Relaxed point defects in Er4AlS2 (Cmcm)

Each is one defect in a periodic cell, named by the atoms that it adds and removes. Nearby atoms may have rearranged, and its site needn't be the most stable one. Unless it was free, the lattice is the bulk crystal's, which may come from another functional.

One Al vacancy (Al9Er40S20), relaxed in r2SCAN:
69
Lattice="-9.6372 -6.4269 0 0 -12.8539 0 0 -25.7078 13.215" pbc="T T T"
Er -7.723 -12.848 0.038
Er -1.914 -6.421 0.038
S -5.815 -14.63 0.775
S -1.925 -14.541 0.793
S -3.822 -8.203 0.775
S 0 -8.208 0.773
S -7.713 -8.114 0.793
Er -7.738 -16.41 1.62
Er -3.811 -16.282 1.585
Er -1.899 -9.983 1.62
Er -5.826 -9.855 1.585
Er 0 -3.387 1.592
Al -7.761 -24.356 3.304
Er -3.769 -20.208 3.304
Er -7.866 -19.924 3.304
Al -5.728 -17.917 3.304
Al -1.876 -17.929 3.304
Er -5.868 -13.781 3.304
Er -1.771 -13.497 3.304
Al -3.91 -11.49 3.304
Er 0 -7.349 3.304
Er -1.899 -22.837 4.987
Er -5.826 -22.709 5.022
Er -7.738 -16.41 4.987
Er -3.811 -16.282 5.022
Er 0 -16.241 5.015
S -5.815 -27.484 5.832
S -3.822 -21.057 5.832
S 0 -21.062 5.835
S -7.713 -20.968 5.814
S -1.925 -14.541 5.814
Er -7.723 -25.702 6.57
Er -3.878 -25.72 6.612
Er -5.76 -19.293 6.612
Er -1.914 -19.275 6.57
Er 0 -25.781 6.838
S -7.693 -30.397 7.384
S -5.793 -23.967 7.362
S -1.945 -23.97 7.384
S -3.844 -17.54 7.362
S 0 -17.532 7.357
Er -5.779 -28.683 8.185
Er -1.929 -28.669 8.169
Er -3.858 -22.256 8.185
Er 0 -22.266 8.183
Er -7.708 -22.242 8.169
Al -5.765 -33.501 9.911
Er -7.688 -31.248 9.911
Er -3.832 -31.242 9.911
Er 0 -31.222 9.911
Al -7.726 -27.079 9.911
Al -3.872 -27.074 9.911
Al 0 -27.075 9.911
Er -5.805 -24.815 9.911
Er -1.95 -24.822 9.911
Al -1.911 -20.652 9.911
Er -3.858 -35.11 11.638
Er 0 -35.12 11.639
Er -5.779 -28.683 11.638
Er -7.708 -35.096 11.654
Er -1.929 -28.669 11.654
S -1.945 -36.824 12.439
S -7.693 -30.397 12.439
S -5.793 -36.821 12.461
S -3.844 -30.394 12.461
S 0 -30.386 12.465
Er 0 -25.781 12.985
Er -3.878 -38.574 13.21
Er -5.76 -32.147 13.21

One S vacancy (Al10Er40S19), relaxed in r2SCAN:
69
Lattice="-9.6372 -6.4269 0 0 -12.8539 0 0 -25.7078 13.215" pbc="T T T"
Er -7.735 -12.89 0.045
Er 0 -12.82 0.013
Er -1.902 -6.463 0.045
S -5.76 -14.596 0.763
S -1.914 -14.596 0.766
S -7.724 -8.169 0.766
S -3.877 -8.169 0.763
Er -7.742 -16.267 1.566
Er -3.846 -16.315 1.579
Er -5.791 -9.888 1.579
Er -1.895 -9.84 1.566
Er 0 -3.474 1.584
Er 0 -7.34 3.224
Al -7.718 -24.349 3.315
Er -7.71 -20.185 3.308
Er -3.855 -20.17 3.295
Al -5.799 -17.912 3.262
Al -1.919 -17.922 3.315
Er -1.927 -13.758 3.308
Er -5.782 -13.743 3.295
Al -3.838 -11.485 3.262
Al 0 -11.503 3.271
Er -5.778 -22.749 5.02
Er -1.925 -22.746 5.003
Er -7.712 -16.319 5.003
Er -3.859 -16.322 5.02
Er 0 -16.309 5.026
S -5.787 -27.456 5.834
S -7.707 -21.029 5.847
S -3.851 -21.03 5.834
S 0 -21.024 5.811
S -1.931 -14.602 5.847
Er -7.713 -25.718 6.62
Er -3.857 -25.718 6.617
Er 0 -25.711 6.611
Er -5.781 -19.291 6.617
Er -1.925 -19.291 6.62
S -7.709 -30.389 7.366
S -5.781 -23.972 7.375
S -1.928 -23.962 7.366
S -3.856 -17.546 7.375
S 0 -17.546 7.376
Er -5.777 -28.676 8.191
Er -1.929 -28.684 8.196
Er -7.708 -22.257 8.196
Er -3.86 -22.249 8.191
Er 0 -22.244 8.186
Al -5.794 -33.493 9.915
Er -3.85 -31.257 9.914
Er 0 -31.254 9.918
Er -7.718 -31.225 9.915
Al -7.716 -27.088 9.9
Al -3.844 -27.066 9.915
Al 0 -27.064 9.913
Er -5.787 -24.83 9.914
Er -1.919 -24.798 9.915
Al -1.921 -20.661 9.9
Er -7.719 -35.114 11.637
Er -3.869 -35.11 11.638
Er -5.769 -28.683 11.638
Er -1.918 -28.687 11.637
Er 0 -35.05 11.726
S -1.938 -36.82 12.444
S -7.699 -30.393 12.444
S -5.805 -36.847 12.458
S -3.832 -30.42 12.458
S 0 -30.421 12.457
Er -3.843 -38.563 13.212
Er -5.794 -32.136 13.212
